Relaxed surfaces of Cu6AlGa2 (P-62m)

Miller indices refer to the conventional cell with roughly a = 7.0 Å, c = 2.6 Å. A slab's termination, or an adsorbate's site, needn't be the most stable one. Unless it was free, the lattice is the bulk crystal's, which may come from another functional.

A (11-21) slab (4 Al, 24 Cu and 8 Ga atoms), relaxed in RPBE with the first 18 atoms held:
36
Lattice="7.7123 0 0 -2.4559 7.3108 0 0 0 21.6811" pbc="T T F"
Al 0.933 1.298 9.225
Cu 4.695 6.53 9.455
Cu 3.457 1.554 9.648
Cu 0.372 3.772 9.648
Cu 3.086 4.292 9.829
Cu 6.208 1.765 10
Cu -0.303 6.447 10
Ga 5.723 4.384 10.302
Ga 2.334 6.821 10.302
Al 1.867 2.597 11.379
Cu 0.372 0.517 11.609
Cu 4.39 2.852 11.803
Cu 1.305 5.07 11.803
Cu 4.02 5.591 11.984
Cu 3.086 0.434 12.154
Cu -0.571 3.064 12.154
Ga 5.723 0.809 12.457
Ga -1.056 5.683 12.457
Al 5.225 7.267 7.034
Cu 3.749 5.214 7.461
Cu 2.503 0.268 7.566
Cu -0.543 2.458 7.566
Ga 4.714 2.908 7.671
Ga 1.256 5.394 7.671
Cu 2.155 2.997 7.829
Cu 5.266 0.381 7.888
Cu -1.316 5.113 7.888
Cu 1.326 1.845 13.814
Al 2.826 3.931 13.787
Cu 5.342 4.099 13.885
Cu 2.184 6.369 13.885
Cu 5.03 6.996 14.038
Cu 4.058 1.742 14.199
Cu 0.359 4.401 14.199
Ga 6.66 2.123 14.759
Ga -0.108 6.99 14.759

A (11-21) slab (4 Al, 24 Cu and 8 Ga atoms), relaxed in RPBE with the first 18 atoms held:
36
Lattice="7.7123 0 0 -2.4559 7.3108 0 0 0 21.6811" pbc="T T F"
Al 5.225 7.267 5.784
Cu 3.749 5.214 6.211
Cu 2.503 0.268 6.316
Cu -0.543 2.458 6.316
Ga 4.714 2.908 6.421
Ga 1.256 5.394 6.421
Cu 5.266 0.381 6.638
Cu 2.155 2.997 6.579
Cu -1.316 5.113 6.638
Al 0.933 1.298 7.975
Cu 4.695 6.53 8.205
Cu 3.457 1.554 8.398
Cu 0.372 3.772 8.398
Cu 3.086 4.292 8.579
Cu 6.208 1.765 8.75
Cu -0.303 6.447 8.75
Ga 5.723 4.384 9.052
Ga 2.334 6.821 9.052
Al 1.914 2.662 10.187
Cu 0.412 0.573 10.36
Cu 4.404 2.841 10.519
Cu 1.291 5.079 10.519
Cu 3.057 0.444 10.832
Cu -0.553 3.039 10.832
Cu 3.992 5.552 10.826
Ga 5.765 0.822 11.279
Ga -1.057 5.727 11.279
Cu 1.338 1.861 12.587
Al 2.834 3.942 12.584
Cu 5.356 4.068 12.619
Cu 2.151 6.373 12.619
Cu 5.054 7.029 12.822
Cu 4.047 1.739 12.93
Cu 0.36 4.39 12.93
Ga 6.688 2.154 13.536
Ga -0.088 7.025 13.536

A (11-21) slab (4 Al, 24 Cu and 8 Ga atoms), relaxed in RPBE with the first 18 atoms held:
36
Lattice="7.7123 0 0 -2.4559 7.3108 0 0 0 21.6811" pbc="T T F"
Ga 6.66 2.123 5.672
Ga -0.108 6.99 5.672
Cu 4.058 1.742 6.232
Cu 0.359 4.401 6.232
Cu 5.03 6.996 6.393
Cu 5.342 4.099 6.546
Cu 2.184 6.369 6.546
Cu 1.326 1.845 6.617
Al 2.826 3.931 6.644
Ga 5.723 0.809 7.975
Ga -1.056 5.683 7.975
Cu 3.086 0.434 8.277
Cu -0.571 3.064 8.277
Cu 4.02 5.591 8.447
Cu 4.39 2.852 8.628
Cu 1.305 5.07 8.628
Cu 0.372 0.517 8.822
Al 1.867 2.597 9.052
Ga 5.663 4.246 10.297
Ga 2.221 6.72 10.297
Cu 6.192 1.698 10.406
Cu -0.363 6.41 10.406
Cu 3.09 4.298 10.491
Cu 3.537 1.613 10.813
Cu 0.402 3.866 10.813
Cu 4.695 6.53 10.854
Al 0.93 1.294 11.204
Cu 5.283 0.409 12.585
Cu 2.169 3.017 12.573
Cu -1.295 5.139 12.585
Cu 2.515 0.258 12.832
Cu -0.556 2.466 12.832
Ga 4.7 2.903 12.883
Cu 3.754 5.221 12.907
Ga 1.255 5.379 12.883
Al 5.222 7.262 13.357

A (11-21) slab with O added as an adsorbate (4 Al, 24 Cu, 8 Ga and 1 O atoms), relaxed in RPBE with the first 18 atoms held:
37
Lattice="7.7123 0 0 -2.4559 7.3108 0 0 0 21.6811" pbc="T T F"
Ga 6.66 2.123 5.672
Ga -0.108 6.99 5.672
Cu 4.058 1.742 6.232
Cu 0.359 4.401 6.232
Cu 5.03 6.996 6.393
Cu 5.342 4.099 6.546
Cu 2.184 6.369 6.546
Cu 1.326 1.845 6.617
Al 2.826 3.931 6.644
Ga 5.723 0.809 7.975
Ga -1.056 5.683 7.975
Cu 3.086 0.434 8.277
Cu -0.571 3.064 8.277
Cu 4.02 5.591 8.447
Cu 4.39 2.852 8.628
Cu 1.305 5.07 8.628
Cu 0.372 0.517 8.822
Al 1.867 2.597 9.052
Ga 5.672 4.276 10.215
Ga 2.247 6.739 10.215
Cu 6.225 1.721 10.427
Cu 3.115 4.333 10.441
Cu -0.35 6.449 10.427
Cu 3.491 1.581 10.748
Cu 0.387 3.812 10.748
Cu 4.694 6.529 10.872
Al 0.905 1.259 11.345
Cu 2.25 3.13 12.434
Cu 5.283 0.348 12.512
Cu -1.352 5.119 12.512
Cu 2.775 0.272 12.828
Cu -0.626 2.717 12.828
Ga 4.671 2.82 12.83
Ga 1.186 5.326 12.83
Cu 3.707 5.155 12.897
O 0.855 1.189 13.314
Al 5.073 7.055 13.444

A (11-21) slab with O added as an adsorbate (4 Al, 24 Cu, 8 Ga and 1 O atoms), relaxed in RPBE with the first 18 atoms held:
37
Lattice="7.7123 0 0 -2.4559 7.3108 0 0 0 21.6811" pbc="T T F"
Ga 6.66 2.123 5.672
Ga -0.108 6.99 5.672
Cu 4.058 1.742 6.232
Cu 0.359 4.401 6.232
Cu 5.03 6.996 6.393
Cu 5.342 4.099 6.546
Cu 2.184 6.369 6.546
Cu 1.326 1.845 6.617
Al 2.826 3.931 6.644
Ga 5.723 0.809 7.975
Ga -1.056 5.683 7.975
Cu 3.086 0.434 8.277
Cu -0.571 3.064 8.277
Cu 4.02 5.591 8.447
Cu 4.39 2.852 8.628
Cu 1.305 5.07 8.628
Cu 0.372 0.517 8.822
Al 1.867 2.597 9.052
Ga 2.282 6.758 10.181
Cu 6.172 1.706 10.338
Ga 5.623 4.23 10.361
Cu 3.069 4.293 10.439
Cu -0.332 6.423 10.417
Cu 3.515 1.575 10.802
Cu 0.352 3.843 10.787
Cu 4.728 6.539 10.886
Al 0.928 1.286 11.2
Cu 5.291 0.356 12.54
Cu 2.115 3.042 12.517
Cu -1.257 5.092 12.605
Ga 1.337 5.455 12.603
Cu -0.681 2.419 12.741
Cu 3.784 5.137 12.788
Cu 2.656 0.437 12.932
Ga 4.576 2.784 12.956
Al 5.108 7.268 13.441
O -1.082 6.648 14.036

A (11-21) slab with CO added as an adsorbate (4 Al, 1 C, 24 Cu, 8 Ga and 1 O atoms), relaxed in RPBE with the first 18 atoms held:
38
Lattice="7.7123 0 0 -2.4559 7.3108 0 0 0 21.6811" pbc="T T F"
Al 5.225 7.267 5.784
Cu 3.749 5.214 6.211
Cu 2.503 0.268 6.316
Cu -0.543 2.458 6.316
Ga 4.714 2.908 6.421
Ga 1.256 5.394 6.421
Cu 5.266 0.381 6.638
Cu 2.155 2.997 6.579
Cu -1.316 5.113 6.638
Al 0.933 1.298 7.975
Cu 4.695 6.53 8.205
Cu 3.457 1.554 8.398
Cu 0.372 3.772 8.398
Cu 3.086 4.292 8.579
Cu 6.208 1.765 8.75
Cu -0.303 6.447 8.75
Ga 5.723 4.384 9.052
Ga 2.334 6.821 9.052
Al 1.901 2.644 10.157
Cu 0.401 0.558 10.396
Cu 4.398 2.834 10.48
Cu 1.286 5.072 10.48
Cu 3.071 0.458 10.791
Cu -0.543 3.057 10.791
Cu 4.021 5.593 10.78
Ga 5.794 0.827 11.268
Ga -1.061 5.756 11.268
Cu 1.326 1.844 12.547
Al 2.834 3.941 12.482
Cu 5.351 4.06 12.538
Cu 2.145 6.365 12.538
Cu 4.057 1.759 12.876
Cu 0.375 4.406 12.876
Cu 4.971 6.914 13
Ga 6.713 2.224 13.483
Ga -0.03 7.072 13.483
C 4.569 6.354 14.755
O 4.394 6.111 15.869

A (11-21) slab with CO added as an adsorbate (4 Al, 1 C, 24 Cu, 8 Ga and 1 O atoms), relaxed in RPBE with the first 18 atoms held:
38
Lattice="7.7123 0 0 -2.4559 7.3108 0 0 0 21.6811" pbc="T T F"
Ga 6.66 2.123 5.672
Ga -0.108 6.99 5.672
Cu 4.058 1.742 6.232
Cu 0.359 4.401 6.232
Cu 5.03 6.996 6.393
Cu 5.342 4.099 6.546
Cu 2.184 6.369 6.546
Cu 1.326 1.845 6.617
Al 2.826 3.931 6.644
Ga 5.723 0.809 7.975
Ga -1.056 5.683 7.975
Cu 3.086 0.434 8.277
Cu -0.571 3.064 8.277
Cu 4.02 5.591 8.447
Cu 4.39 2.852 8.628
Cu 1.305 5.07 8.628
Cu 0.372 0.517 8.822
Al 1.867 2.597 9.052
Ga 5.667 4.292 10.219
Ga 2.257 6.75 10.22
Cu 6.203 1.726 10.377
Cu 3.089 4.303 10.456
Cu -0.311 6.45 10.5
Cu 3.503 1.57 10.823
Cu 0.351 3.823 10.754
Cu 4.69 6.54 10.821
Al 0.942 1.28 11.206
Cu 5.278 0.445 12.508
Cu 2.146 3.07 12.496
Cu -1.363 5.144 12.531
Ga 4.69 2.971 12.741
Ga 1.196 5.405 12.687
Cu -0.584 2.467 12.789
Cu 3.687 5.252 12.847
Cu 2.473 0.356 13.047
Al 5.139 7.255 13.32
C 2.895 0.635 14.857
O 3.088 0.752 15.987
